Relaxed structures from a DFT study of Te on O's site in Ga2O3 (C2/m)

They can include metastable forms and reference structures, such as a clean host or a free molecule. Learned potentials proposed many of the starting structures, and made any amorphous part.

A periodic cell (Ga68O101Te, charge +2), relaxed in HSE06:
170
Lattice="-3.3664 -4.563 -11.2802 -1.3865 -12.168 5.6401 -10.8923 6.084 -5.6401" pbc="T T T"
Ga -13.899 1.462 -16.143
Ga -13.58 -1.542 -15.233
Te -12.641 1.371 -13.934
O -13.089 -4.629 -13.494
O -13.13 -1.647 -13.454
Ga -10.245 -3.028 -12.956
O -9.24 -4.543 -12.673
O -9.22 -1.515 -12.693
Ga -10.123 0.039 -12.725
Ga -13.45 -6.126 -12.323
Ga -13.446 -3.15 -12.327
Ga -13.521 -0.21 -12.162
O -5.391 -4.552 -11.657
O -11.555 -6.095 -11.649
O -11.558 -3.052 -11.632
O -11.523 -0.028 -11.52
O -13.599 -7.64 -10.924
O -7.49 -6.07 -10.927
O -13.607 -4.584 -10.918
O -7.484 -3.048 -10.932
O -13.613 -1.563 -10.839
Ga -11.63 -10.544 -10.34
Ga -11.702 -7.553 -10.255
Ga -5.682 -6.142 -10.214
Ga -11.713 -4.548 -10.231
Ga -5.643 -3.029 -10.23
Ga -11.697 -1.527 -10.16
Ga -11.709 1.525 -10.151
O -3.789 -6.202 -10.046
O -9.79 -7.597 -9.926
O -9.806 -4.559 -9.917
O -9.784 -1.517 -9.907
O -9.792 1.517 -9.873
Ga -8.804 -9.112 -9.609
Ga -8.826 -6.076 -9.619
Ga -8.82 -3.046 -9.62
Ga -8.788 -0.003 -9.603
O -11.955 -9.073 -9.101
O -5.963 -7.654 -9.061
O -12.056 -6.062 -9.08
O -5.923 -4.58 -9.088
O -12.045 -3.043 -9.053
O -5.926 -1.525 -9.066
O -12.072 0.009 -9.019
O -12.031 3.076 -9.039
O -12.329 -11.762 -8.789
O -8.323 -6.076 -7.862
O -8.334 -3.039 -7.858
O -8.365 -12.155 -7.839
O -8.35 -9.114 -7.837
O -8.347 -0.002 -7.834
Ga -5.449 -13.717 -7.287
Ga -5.454 -10.683 -7.297
Ga -11.554 -9.067 -7.288
Ga -5.471 -7.657 -7.299
Ga -11.588 -6.048 -7.312
Ga -5.449 -4.592 -7.32
Ga -11.579 -3.028 -7.281
Ga -5.423 -1.552 -7.306
Ga -11.589 0.016 -7.254
Ga -11.6 3.08 -7.253
O -4.382 -3.092 -7.076
O -4.462 -12.2 -7.003
O -4.47 -9.166 -6.993
O -10.584 -7.555 -6.997
O -4.474 -6.126 -7.029
O -10.585 -4.545 -7.008
O -10.592 -1.506 -7.006
O -10.608 1.554 -6.982
O -10.618 4.647 -6.984
O -10.572 -10.586 -6.941
Ga -8.677 -13.679 -6.699
Ga -8.655 -10.628 -6.672
Ga -8.666 -7.587 -6.696
Ga -8.664 -4.558 -6.709
Ga -8.675 -1.532 -6.695
Ga -8.714 1.501 -6.696
Ga -2.559 -2.87 -6.468
O -6.814 -13.683 -6.014
O -6.792 -10.661 -5.997
O -6.791 -7.615 -5.991
O -12.939 -6.058 -6.024
O -6.771 -4.555 -6.02
O -6.773 -1.536 -6.014
O -6.803 1.499 -6.048
O -12.898 -9.058 -5.947
O -8.858 -12.177 -5.28
O -8.835 -9.114 -5.265
O -8.815 -6.072 -5.314
O -2.699 -4.53 -5.273
O -8.835 -3.04 -5.294
O -8.844 0.003 -5.277
O -2.72 -1.458 -5.22
O -8.834 3.093 -5.237
Ga -6.943 2.922 -4.749
Ga -6.949 -12.181 -4.602
Ga -6.96 -9.129 -4.586
Ga -13.048 -7.587 -4.59
Ga -6.944 -6.089 -4.602
Ga -6.945 -3.045 -4.616
Ga -6.973 -0.029 -4.59
O -5.119 -15.201 -4.348
O -5.037 -12.204 -4.256
O -5.056 -9.146 -4.255
O -5.028 -6.084 -4.289
O -11.185 -4.564 -4.277
O -5.022 -3.022 -4.306
O -11.19 -1.527 -4.283
O -5.067 0.03 -4.271
O -11.194 1.5 -4.265
O -11.162 -7.596 -4.245
Ga -10.167 -6.072 -4.054
Ga -4.044 -13.735 -3.971
Ga -4.065 -10.669 -3.988
Ga -10.184 -9.13 -3.989
Ga -4.064 -4.553 -3.976
Ga -10.194 -3.039 -4.021
Ga -10.198 -0.015 -3.982
Ga -4.097 -7.623 -3.931
Ga -4.09 -1.484 -3.943
O -7.26 -4.56 -3.461
O -7.312 1.543 -3.463
O -7.304 -10.663 -3.448
O -7.276 -7.605 -3.421
O -7.29 -1.533 -3.444
O -9.634 -6.092 -2.312
O -3.613 -13.668 -2.178
O -3.607 -10.618 -2.214
O -9.733 -9.13 -2.198
O -3.622 -7.601 -2.175
O -3.623 -4.567 -2.207
O -9.731 -3.048 -2.243
O -3.592 -1.497 -2.191
O -3.598 1.529 -2.214
Ga -6.823 -10.675 -1.693
Ga -6.817 -7.608 -1.651
Ga -6.791 -4.553 -1.698
Ga -6.849 -1.512 -1.665
O -5.844 -12.187 -1.365
O -11.995 -4.624 -1.363
O -5.839 -3.022 -1.392
O -5.875 -9.143 -1.337
O -5.853 -6.086 -1.346
Ga -10.016 -4.571 -1.17
Ga -3.931 -12.111 -1.062
Ga -10.023 -7.585 -1.15
Ga -3.942 -3.047 -1.06
Ga -3.949 -9.116 -1.035
Ga -3.937 -6.077 -1.028
Ga -3.969 0.015 -1.046
O -2.046 -9.119 -0.361
O -8.148 -4.551 -0.411
O -2.092 -3.072 -0.376
O -8.152 -7.609 -0.282
O -2.055 -6.089 -0.344
O -10.192 -6.075 0.124
O -4.124 -10.614 0.355
O -4.106 -7.617 0.379
O -4.114 -4.579 0.365
Ga -2.202 -10.616 1.001
Ga -2.213 -7.614 1.065
Ga -2.219 -4.592 1.051
O -6.5 -9.089 1.421
O -6.435 -6.086 1.409
Ga -5.464 -10.619 1.657
Ga -5.433 -7.599 1.67
O -2.589 -12.147 2.122
O -2.538 -9.144 2.216
O -2.56 -6.106 2.217
Ga -2.193 -12.149 3.855

A periodic cell (Ga68O101Te), relaxed in HSE06:
170
Lattice="-3.3664 -4.563 -11.2802 -1.3865 -12.168 5.6401 -10.8923 6.084 -5.6401" pbc="T T T"
Ga -13.761 1.518 -15.819
Ga -13.551 -1.526 -15.237
Te -12.583 1.515 -13.69
O -13.105 -4.621 -13.482
O -13.14 -1.629 -13.451
Ga -10.214 -3.046 -12.93
Ga -10.213 0.005 -12.917
O -9.217 -4.566 -12.651
O -9.223 -1.529 -12.639
Ga -13.453 -6.123 -12.313
Ga -13.447 -3.131 -12.319
Ga -13.532 -0.184 -12.151
O -5.4 -4.56 -11.667
O -11.547 -6.095 -11.649
O -11.553 -3.078 -11.628
O -11.488 -0.098 -11.512
O -13.597 -7.623 -10.915
O -7.463 -6.071 -10.922
O -13.611 -4.585 -10.912
O -7.472 -3.053 -10.923
O -13.623 -1.578 -10.851
Ga -11.629 -10.646 -10.297
Ga -11.675 -7.583 -10.269
Ga -5.627 -6.113 -10.235
Ga -11.704 -4.559 -10.231
Ga -5.63 -3.016 -10.248
Ga -11.67 -1.526 -10.178
Ga -11.719 1.522 -10.169
O -9.756 -7.583 -9.951
O -3.731 -6.161 -10.03
O -9.789 -4.557 -9.907
O -9.767 -1.532 -9.856
O -9.801 1.519 -9.869
Ga -8.803 -9.113 -9.62
Ga -8.801 -6.071 -9.621
Ga -8.794 -3.049 -9.604
Ga -8.799 0.005 -9.603
O -11.856 -12.202 -9.129
O -11.863 -9.089 -9.136
O -5.938 -7.627 -9.07
O -12.035 -6.077 -9.087
O -5.888 -4.563 -9.09
O -12.036 -3.046 -9.061
O -5.943 -1.502 -9.082
O -12.053 -0.006 -9.016
O -12.048 3.061 -9.025
O -8.368 -12.165 -7.854
O -8.326 -6.081 -7.857
O -8.356 -9.126 -7.846
O -8.32 -3.042 -7.837
O -8.345 0.01 -7.825
Ga -5.464 -10.677 -7.294
Ga -11.596 -9.127 -7.288
Ga -5.477 -7.646 -7.302
Ga -11.589 -6.079 -7.311
Ga -5.446 -4.566 -7.311
Ga -11.578 -3.041 -7.289
Ga -5.487 -1.484 -7.309
Ga -11.578 0.007 -7.259
Ga -11.581 3.06 -7.26
O -4.472 -12.196 -7.006
O -10.598 -10.644 -6.98
O -4.48 -9.16 -6.994
O -10.601 -7.595 -7.013
O -4.503 -6.117 -6.999
O -10.588 -4.563 -7.019
O -4.51 -3.011 -7.005
O -10.592 -1.521 -6.99
O -10.598 1.535 -6.974
O -10.588 4.599 -7.028
Ga -8.703 -13.679 -6.706
Ga -8.699 -10.646 -6.688
Ga -8.692 -7.604 -6.703
Ga -8.672 -4.563 -6.699
Ga -8.685 -1.516 -6.681
Ga -8.693 1.531 -6.665
Ga -2.648 -2.865 -6.53
O -6.83 -13.673 -6.03
O -6.812 -10.654 -6.006
O -6.81 -7.619 -6.008
O -12.933 -6.055 -6.018
O -6.785 -4.561 -6.012
O -6.805 -1.505 -5.993
O -6.8 1.531 -6.001
O -12.872 -9.036 -5.885
O -8.862 -12.166 -5.277
O -8.859 -9.122 -5.281
O -8.833 -6.074 -5.319
O -8.843 -3.04 -5.282
O -8.853 0.006 -5.261
O -8.841 3.061 -5.261
O -2.71 -4.566 -5.185
O -2.734 -1.474 -5.232
Ga -6.972 -12.159 -4.607
Ga -6.978 -9.126 -4.603
Ga -13.06 -7.602 -4.575
Ga -6.954 -6.083 -4.615
Ga -6.955 -3.04 -4.605
Ga -6.968 -0.001 -4.58
Ga -6.93 3.017 -4.616
O -5.12 -15.139 -4.405
O -5.058 -12.167 -4.276
O -5.067 -9.131 -4.269
O -5.046 -6.089 -4.271
O -11.178 -4.553 -4.291
O -5.043 -3.045 -4.267
O -11.189 -1.521 -4.269
O -5.053 0.001 -4.262
O -11.187 1.516 -4.252
O -11.16 -7.586 -4.246
Ga -4.056 -13.685 -3.976
Ga -4.074 -10.647 -3.988
Ga -10.201 -9.127 -3.99
Ga -10.173 -6.066 -4.042
Ga -10.193 -3.033 -4.001
Ga -10.201 -0.003 -3.972
Ga -4.094 -7.618 -3.936
Ga -4.069 -4.569 -3.933
Ga -4.087 -1.518 -3.944
O -7.295 -7.599 -3.457
O -7.283 -4.561 -3.458
O -7.316 -10.641 -3.441
O -7.293 -1.528 -3.435
O -7.294 1.516 -3.428
O -9.656 -6.077 -2.304
O -3.639 -13.589 -2.192
O -3.592 -10.597 -2.223
O -9.728 -9.137 -2.214
O -3.592 -7.592 -2.187
O -3.601 -4.568 -2.176
O -9.728 -3.042 -2.228
O -3.591 -1.519 -2.192
O -3.594 1.517 -2.209
Ga -6.853 -10.626 -1.669
Ga -6.818 -7.593 -1.692
Ga -6.808 -4.561 -1.692
Ga -6.837 -1.523 -1.662
O -5.869 -12.142 -1.367
O -5.845 -9.117 -1.396
O -5.828 -6.081 -1.401
O -11.978 -4.591 -1.409
O -5.834 -3.036 -1.392
Ga -3.939 -12.086 -1.062
Ga -10.02 -7.591 -1.139
Ga -10.021 -4.578 -1.139
Ga -3.939 0.004 -1.051
Ga -3.937 -9.102 -1.041
Ga -3.929 -6.08 -1.018
Ga -3.931 -3.048 -1.04
O -2.036 -9.12 -0.364
O -8.158 -7.6 -0.408
O -8.154 -4.56 -0.412
O -2.062 -3.058 -0.363
O -2.038 -6.087 -0.338
O -10.199 -6.081 0.153
O -4.094 -10.637 0.344
O -4.089 -7.612 0.366
O -4.09 -4.565 0.37
Ga -2.192 -10.635 1.012
Ga -2.208 -7.61 1.059
Ga -2.205 -4.577 1.054
O -6.394 -9.154 1.33
O -6.373 -6.082 1.314
Ga -5.425 -10.663 1.654
Ga -5.446 -7.62 1.653
O -2.567 -12.156 2.158
O -2.545 -9.14 2.202
O -2.552 -6.098 2.215
Ga -2.122 -12.167 3.91
Ga -2.094 -9.152 3.982

A periodic cell (Ga68O101Te, charge +2), relaxed in DD-r2SCAN (26.5% exact exchange):
170
Lattice="-3.3153 -4.5262 -11.2031 -1.3831 -12.0698 5.6015 -10.7797 6.0349 -5.6015" pbc="T T T"
Ga -13.763 1.447 -16.075
Ga -13.428 -1.529 -15.125
Te -12.515 1.354 -13.857
O -12.936 -4.59 -13.398
O -12.978 -1.637 -13.359
Ga -10.133 -3.007 -12.864
O -9.13 -4.507 -12.587
O -9.108 -1.508 -12.604
Ga -10.008 0.034 -12.643
Ga -13.301 -6.075 -12.235
Ga -13.299 -3.124 -12.235
Ga -13.369 -0.206 -12.076
O -11.425 -6.046 -11.563
O -5.312 -4.516 -11.568
O -11.428 -3.029 -11.544
O -11.396 -0.033 -11.443
O -13.456 -7.582 -10.852
O -7.404 -6.019 -10.856
O -7.398 -3.025 -10.858
O -13.464 -4.551 -10.843
O -13.47 -1.556 -10.767
Ga -11.507 -10.461 -10.267
Ga -11.574 -7.495 -10.185
Ga -11.589 -4.514 -10.159
Ga -5.577 -3.003 -10.154
Ga -5.617 -6.096 -10.139
Ga -11.573 -1.517 -10.09
Ga -11.584 1.512 -10.082
O -3.745 -6.156 -9.978
O -9.68 -7.535 -9.856
O -9.7 -4.523 -9.843
O -9.679 -1.504 -9.834
O -9.687 1.504 -9.803
Ga -8.717 -3.021 -9.551
Ga -8.7 -9.039 -9.541
Ga -8.722 -6.026 -9.55
Ga -8.685 -0.003 -9.533
O -11.823 -8.999 -9.036
O -5.904 -7.595 -8.996
O -11.934 -6.016 -9.016
O -5.863 -4.544 -9.023
O -11.925 -3.021 -8.987
O -5.866 -1.512 -8.999
O -11.95 0.008 -8.958
O -11.908 3.053 -8.975
O -12.198 -11.675 -8.736
O -8.266 -12.058 -7.782
O -8.253 -9.042 -7.781
O -8.224 -6.027 -7.806
O -8.235 -3.014 -7.802
O -8.249 0.001 -7.777
Ga -11.471 -5.999 -7.261
Ga -5.391 -4.557 -7.268
Ga -5.365 -1.542 -7.252
Ga -5.39 -13.608 -7.234
Ga -5.398 -10.598 -7.245
Ga -11.434 -8.994 -7.237
Ga -5.413 -7.598 -7.247
Ga -11.462 -3.002 -7.229
Ga -11.472 0.018 -7.204
Ga -11.482 3.059 -7.201
O -4.408 -12.103 -6.955
O -4.421 -6.079 -6.978
O -10.471 -4.508 -6.959
O -4.328 -3.07 -7.029
O -10.478 -1.492 -6.958
O -10.462 -10.504 -6.895
O -4.417 -9.093 -6.945
O -10.47 -7.492 -6.946
O -10.496 1.544 -6.934
O -10.509 4.62 -6.928
Ga -8.57 -4.52 -6.659
Ga -8.583 -13.571 -6.65
Ga -8.563 -10.544 -6.623
Ga -8.571 -7.526 -6.646
Ga -8.581 -1.518 -6.645
Ga -8.619 1.491 -6.644
Ga -2.52 -2.853 -6.432
O -6.739 -13.574 -5.966
O -12.805 -6.01 -5.979
O -6.695 -4.517 -5.973
O -6.698 -1.522 -5.967
O -6.729 1.49 -5.995
O -6.717 -10.576 -5.949
O -12.763 -8.988 -5.905
O -6.716 -7.554 -5.943
O -8.726 -6.022 -5.276
O -8.747 -3.015 -5.258
O -8.77 -12.079 -5.245
O -8.748 -9.041 -5.229
O -2.666 -4.498 -5.239
O -2.689 -1.45 -5.191
O -8.756 0.004 -5.241
O -8.748 3.073 -5.201
Ga -6.875 2.908 -4.703
Ga -6.88 -12.083 -4.567
Ga -6.89 -9.057 -4.551
Ga -12.922 -7.526 -4.563
Ga -6.873 -6.04 -4.568
Ga -6.874 -3.019 -4.582
Ga -6.901 -0.026 -4.558
O -5.068 -15.08 -4.319
O -4.977 -6.037 -4.255
O -4.968 -2.997 -4.272
O -4.986 -12.108 -4.223
O -5.006 -9.075 -4.22
O -11.055 -7.534 -4.208
O -11.077 -4.527 -4.242
O -11.081 -1.514 -4.249
O -5.013 0.031 -4.236
O -11.086 1.486 -4.231
Ga -4.018 -10.587 -3.957
Ga -10.08 -9.056 -3.958
Ga -10.062 -6.022 -4.022
Ga -10.088 -3.014 -3.99
Ga -10.092 -0.015 -3.95
Ga -3.997 -13.629 -3.942
Ga -4.048 -7.564 -3.903
Ga -4.015 -4.518 -3.948
Ga -4.038 -1.472 -3.915
O -7.241 -10.578 -3.419
O -7.211 -7.544 -3.394
O -7.194 -4.522 -3.434
O -7.224 -1.519 -3.418
O -7.247 1.532 -3.434
O -9.533 -6.042 -2.292
O -3.569 -13.556 -2.163
O -3.563 -10.534 -2.196
O -9.635 -9.055 -2.18
O -3.577 -7.541 -2.16
O -3.578 -4.531 -2.192
O -9.632 -3.022 -2.226
O -3.542 -1.483 -2.175
O -3.549 1.513 -2.196
Ga -6.765 -10.589 -1.676
Ga -6.728 -4.516 -1.685
Ga -6.789 -1.5 -1.653
Ga -6.757 -7.547 -1.637
O -5.788 -12.089 -1.354
O -11.883 -4.594 -1.35
O -5.779 -2.996 -1.385
O -5.817 -9.07 -1.329
O -5.794 -6.038 -1.339
Ga -9.918 -4.532 -1.157
Ga -3.894 -12.015 -1.052
Ga -9.923 -7.523 -1.137
Ga -3.902 -3.023 -1.053
Ga -3.91 -9.043 -1.027
Ga -3.897 -6.029 -1.02
Ga -3.931 0.013 -1.034
O -2.024 -9.046 -0.353
O -8.067 -4.512 -0.403
O -2.072 -3.049 -0.369
O -8.074 -7.547 -0.277
O -2.034 -6.041 -0.337
O -10.097 -6.024 0.126
O -4.09 -10.528 0.351
O -4.071 -7.557 0.374
O -4.08 -4.542 0.359
Ga -2.186 -10.529 0.992
Ga -2.204 -4.556 1.044
Ga -2.197 -7.553 1.059
O -6.443 -9.015 1.42
O -6.378 -6.038 1.401
Ga -5.41 -10.532 1.65
Ga -5.379 -7.537 1.662
O -2.585 -12.048 2.1
O -2.526 -9.071 2.205
O -2.551 -6.057 2.204
Ga -2.199 -12.049 3.817

A periodic cell (Ga68O101Te), relaxed in DD-r2SCAN (26.5% exact exchange):
170
Lattice="-3.3153 -4.5262 -11.2031 -1.3831 -12.0698 5.6015 -10.7797 6.0349 -5.6015" pbc="T T T"
Ga -13.614 1.505 -15.728
Ga -13.393 -1.514 -15.129
Te -12.459 1.502 -13.606
O -12.952 -4.583 -13.386
O -12.987 -1.618 -13.355
Ga -10.103 -3.021 -12.839
Ga -10.104 0.004 -12.827
O -9.108 -4.529 -12.565
O -9.116 -1.518 -12.549
Ga -13.304 -6.073 -12.225
Ga -13.3 -3.106 -12.228
Ga -13.38 -0.183 -12.064
O -11.417 -6.046 -11.563
O -5.325 -4.522 -11.579
O -11.424 -3.053 -11.541
O -11.364 -0.099 -11.43
O -13.452 -7.565 -10.84
O -7.377 -6.02 -10.848
O -13.467 -4.551 -10.836
O -7.388 -3.029 -10.848
O -13.48 -1.57 -10.776
Ga -11.504 -10.561 -10.224
Ga -11.547 -7.523 -10.198
Ga -5.561 -6.065 -10.162
Ga -11.58 -4.524 -10.157
Ga -5.565 -2.991 -10.174
Ga -11.549 -1.517 -10.105
Ga -11.594 1.51 -10.097
O -3.683 -6.116 -9.964
O -9.647 -7.519 -9.882
O -9.684 -4.52 -9.833
O -9.664 -1.519 -9.782
O -9.697 1.506 -9.797
Ga -8.701 -9.04 -9.552
Ga -8.697 -6.02 -9.551
Ga -8.693 -3.024 -9.535
Ga -8.698 0.004 -9.535
O -11.72 -12.106 -9.064
O -11.727 -9.015 -9.071
O -5.876 -7.566 -9.004
O -11.914 -6.031 -9.021
O -5.822 -4.526 -9.023
O -11.917 -3.025 -8.994
O -5.881 -1.49 -9.015
O -11.933 -0.007 -8.953
O -11.927 3.038 -8.96
O -8.272 -12.066 -7.798
O -8.26 -9.053 -7.791
O -8.227 -6.032 -7.8
O -8.222 -3.017 -7.781
O -8.247 0.009 -7.77
Ga -11.474 -6.031 -7.258
Ga -5.384 -4.529 -7.256
Ga -5.429 -1.471 -7.256
Ga -5.402 -13.606 -7.243
Ga -5.407 -10.593 -7.241
Ga -11.482 -9.054 -7.237
Ga -5.419 -7.586 -7.249
Ga -11.462 -3.018 -7.235
Ga -11.463 0.007 -7.207
Ga -11.464 3.036 -7.207
O -4.416 -12.099 -6.956
O -10.489 -7.535 -6.961
O -10.475 -4.527 -6.969
O -4.456 -2.984 -6.95
O -10.476 4.565 -6.979
O -10.49 -10.559 -6.929
O -4.425 -9.087 -6.944
O -4.449 -6.07 -6.945
O -10.48 -1.51 -6.942
O -10.485 1.522 -6.927
Ga -8.611 -13.568 -6.656
Ga -8.599 -7.543 -6.653
Ga -8.608 -10.561 -6.64
Ga -8.578 -4.527 -6.649
Ga -8.591 -1.504 -6.632
Ga -8.598 1.517 -6.617
Ga -2.609 -2.843 -6.481
O -6.756 -13.561 -5.982
O -6.738 -10.568 -5.959
O -6.735 -7.559 -5.96
O -12.799 -6.007 -5.969
O -6.709 -4.524 -5.965
O -6.724 1.516 -5.955
O -6.73 -1.493 -5.946
O -12.744 -8.963 -5.842
O -8.744 -6.026 -5.282
O -8.775 -12.068 -5.241
O -8.772 -9.049 -5.246
O -2.679 -4.529 -5.151
O -8.754 -3.016 -5.247
O -2.702 -1.459 -5.196
O -8.764 0.006 -5.227
O -8.751 3.039 -5.226
Ga -6.902 -12.061 -4.573
Ga -6.908 -9.054 -4.569
Ga -6.884 -6.035 -4.582
Ga -6.884 -3.016 -4.572
Ga -6.856 2.992 -4.584
Ga -12.934 -7.538 -4.541
Ga -6.897 -0.001 -4.547
O -5.069 -15.012 -4.376
O -11.069 -4.515 -4.254
O -5.007 -12.07 -4.241
O -5.016 -9.06 -4.234
O -11.053 -7.524 -4.209
O -4.994 -6.042 -4.236
O -4.991 -3.02 -4.23
O -11.079 -1.508 -4.234
O -5.001 0.001 -4.226
O -11.077 1.505 -4.218
Ga -4.026 -10.563 -3.955
Ga -10.096 -9.053 -3.961
Ga -10.068 -6.017 -4.011
Ga -10.086 -3.008 -3.97
Ga -4.006 -13.576 -3.944
Ga -4.045 -7.56 -3.904
Ga -4.023 -4.534 -3.904
Ga -4.037 -1.506 -3.913
Ga -10.094 -0.002 -3.941
O -7.25 -10.557 -3.414
O -7.229 -7.539 -3.431
O -7.217 -4.525 -3.432
O -7.228 -1.516 -3.409
O -7.229 1.503 -3.402
O -9.554 -6.029 -2.285
O -3.595 -13.478 -2.172
O -3.547 -10.513 -2.204
O -9.628 -9.065 -2.198
O -3.545 -7.532 -2.169
O -3.555 -4.532 -2.16
O -9.626 -3.017 -2.21
O -3.545 -1.505 -2.173
O -3.55 1.504 -2.19
Ga -6.791 -10.54 -1.656
Ga -6.755 -7.533 -1.679
Ga -6.745 -4.524 -1.679
Ga -6.777 -1.51 -1.649
O -5.81 -12.044 -1.356
O -5.785 -9.044 -1.388
O -5.768 -6.032 -1.394
O -11.861 -4.557 -1.397
O -5.774 -3.01 -1.384
Ga -9.921 -7.532 -1.128
Ga -9.922 -4.54 -1.128
Ga -3.9 -11.99 -1.048
Ga -3.896 -9.029 -1.03
Ga -3.888 -6.031 -1.008
Ga -3.892 -3.025 -1.03
Ga -3.901 0.004 -1.039
O -2.014 -9.046 -0.353
O -8.077 -7.542 -0.401
O -8.073 -4.522 -0.405
O -2.042 -3.035 -0.355
O -2.017 -6.038 -0.329
O -10.102 -6.032 0.153
O -4.059 -10.55 0.342
O -4.053 -7.551 0.363
O -4.055 -4.527 0.366
Ga -2.175 -10.547 1.008
Ga -2.188 -4.539 1.049
Ga -2.192 -7.549 1.055
O -6.335 -9.084 1.322
O -6.315 -6.034 1.303
Ga -5.37 -10.579 1.647
Ga -5.396 -7.56 1.644
O -2.559 -12.055 2.146
O -2.533 -9.065 2.193
O -2.541 -6.047 2.203
Ga -2.118 -12.068 3.883

A periodic cell (Ga68O101Te, charge +2), relaxed in r2SCAN:
170
Lattice="-3.3555 -4.5596 -11.2827 -1.3864 -12.1589 5.6413 -10.8701 6.0794 -5.6413" pbc="T T T"
Ga -13.887 1.456 -16.182
Ga -13.549 -1.542 -15.232
Te -12.628 1.374 -13.953
O -13.044 -4.624 -13.492
O -13.085 -1.649 -13.456
Ga -10.229 -3.029 -12.956
O -9.218 -4.541 -12.678
O -9.193 -1.521 -12.696
Ga -10.101 0.033 -12.737
Ga -13.42 -6.119 -12.323
Ga -13.419 -3.145 -12.324
Ga -13.488 -0.204 -12.17
O -11.527 -6.09 -11.643
O -5.37 -4.55 -11.646
O -11.531 -3.05 -11.623
O -11.495 -0.03 -11.522
O -13.573 -7.639 -10.931
O -7.478 -6.064 -10.935
O -13.583 -4.584 -10.922
O -7.471 -3.047 -10.938
O -13.588 -1.567 -10.85
Ga -11.602 -10.543 -10.338
Ga -11.676 -7.551 -10.258
Ga -5.675 -6.14 -10.211
Ga -11.692 -4.548 -10.229
Ga -5.634 -3.026 -10.225
Ga -11.675 -1.528 -10.162
Ga -11.685 1.524 -10.153
O -3.788 -6.202 -10.037
O -9.768 -7.591 -9.923
O -9.788 -4.556 -9.911
O -9.766 -1.516 -9.902
O -9.774 1.516 -9.869
Ga -8.777 -9.105 -9.606
Ga -8.803 -6.071 -9.615
Ga -8.797 -3.043 -9.616
Ga -8.764 -0.003 -9.599
O -11.931 -9.068 -9.101
O -5.972 -7.651 -9.061
O -12.048 -6.062 -9.08
O -5.933 -4.576 -9.087
O -12.039 -3.042 -9.052
O -5.932 -1.522 -9.064
O -12.063 0.008 -9.022
O -12.022 3.076 -9.039
O -12.295 -11.779 -8.81
O -8.289 -6.072 -7.86
O -8.3 -3.036 -7.857
O -8.328 -12.148 -7.837
O -8.316 -9.109 -7.835
O -8.313 0.001 -7.832
Ga -5.442 -13.708 -7.289
Ga -5.449 -10.676 -7.3
Ga -11.532 -9.062 -7.288
Ga -5.466 -7.653 -7.302
Ga -11.57 -6.044 -7.315
Ga -5.445 -4.59 -7.321
Ga -11.56 -3.025 -7.284
Ga -5.418 -1.551 -7.306
Ga -11.57 0.018 -7.259
Ga -11.581 3.081 -7.254
O -4.375 -3.091 -7.08
O -4.451 -12.192 -7.007
O -4.46 -9.16 -6.998
O -10.561 -7.549 -6.997
O -4.467 -6.124 -7.032
O -10.563 -4.542 -7.01
O -10.569 -1.503 -7.011
O -10.586 1.555 -6.986
O -10.597 4.651 -6.979
O -10.549 -10.582 -6.947
Ga -8.657 -13.672 -6.698
Ga -8.637 -10.623 -6.671
Ga -8.647 -7.582 -6.694
Ga -8.646 -4.554 -6.707
Ga -8.657 -1.528 -6.694
Ga -8.694 1.504 -6.692
Ga -2.55 -2.877 -6.48
O -6.797 -13.675 -6.005
O -6.776 -10.653 -5.989
O -6.775 -7.61 -5.984
O -12.911 -6.055 -6.017
O -6.756 -4.551 -6.012
O -6.758 -1.532 -6.007
O -6.788 1.501 -6.033
O -12.868 -9.056 -5.941
O -8.844 -12.168 -5.284
O -8.823 -9.107 -5.27
O -8.802 -6.067 -5.317
O -2.695 -4.531 -5.276
O -8.822 -3.038 -5.298
O -8.832 0.003 -5.28
O -2.717 -1.46 -5.23
O -8.824 3.094 -5.243
Ga -6.937 2.934 -4.73
Ga -6.939 -12.171 -4.598
Ga -6.948 -9.123 -4.583
Ga -13.028 -7.581 -4.591
Ga -6.933 -6.083 -4.6
Ga -6.933 -3.041 -4.613
Ga -6.96 -0.024 -4.59
O -5.113 -15.194 -4.337
O -5.031 -12.197 -4.251
O -5.021 -6.08 -4.284
O -11.169 -4.56 -4.267
O -5.014 -3.019 -4.301
O -11.172 -1.526 -4.276
O -5.057 0.03 -4.264
O -11.177 1.497 -4.259
O -5.049 -9.14 -4.249
O -11.146 -7.589 -4.233
Ga -4.033 -13.727 -3.97
Ga -4.054 -10.664 -3.982
Ga -10.162 -9.122 -3.985
Ga -10.145 -6.066 -4.05
Ga -4.053 -4.551 -3.973
Ga -10.172 -3.037 -4.017
Ga -10.175 -0.015 -3.976
Ga -4.084 -7.618 -3.93
Ga -4.075 -1.484 -3.941
O -7.265 -4.555 -3.459
O -7.317 1.543 -3.457
O -7.31 -10.655 -3.444
O -7.28 -7.599 -3.42
O -7.295 -1.529 -3.443
O -9.598 -6.086 -2.311
O -3.591 -13.656 -2.18
O -3.583 -10.613 -2.212
O -9.7 -9.123 -2.197
O -3.597 -7.597 -2.177
O -3.599 -4.565 -2.207
O -9.698 -3.043 -2.241
O -3.564 -1.495 -2.191
O -3.571 1.524 -2.211
Ga -6.82 -10.665 -1.689
Ga -6.809 -7.603 -1.653
Ga -6.782 -4.549 -1.7
Ga -6.844 -1.511 -1.667
O -5.835 -12.177 -1.366
O -5.84 -6.082 -1.351
O -11.975 -4.624 -1.361
O -5.826 -3.018 -1.398
O -5.862 -9.137 -1.34
Ga -9.994 -4.566 -1.168
Ga -3.926 -12.104 -1.059
Ga -9.999 -7.578 -1.15
Ga -3.934 -3.045 -1.061
Ga -3.941 -9.11 -1.037
Ga -3.928 -6.075 -1.029
Ga -3.964 0.013 -1.044
O -2.04 -9.112 -0.354
O -8.128 -4.544 -0.403
O -2.088 -3.07 -0.368
O -8.134 -7.603 -0.279
O -2.049 -6.086 -0.338
O -10.174 -6.069 0.122
O -4.121 -10.606 0.352
O -4.102 -7.612 0.373
O -4.111 -4.575 0.359
Ga -2.202 -10.607 1.002
Ga -2.212 -7.608 1.066
Ga -2.219 -4.589 1.052
O -6.49 -9.081 1.432
O -6.42 -6.082 1.414
Ga -5.451 -10.611 1.664
Ga -5.416 -7.594 1.675
O -2.611 -12.137 2.119
O -2.553 -9.137 2.219
O -2.578 -6.102 2.218
Ga -2.206 -12.137 3.848
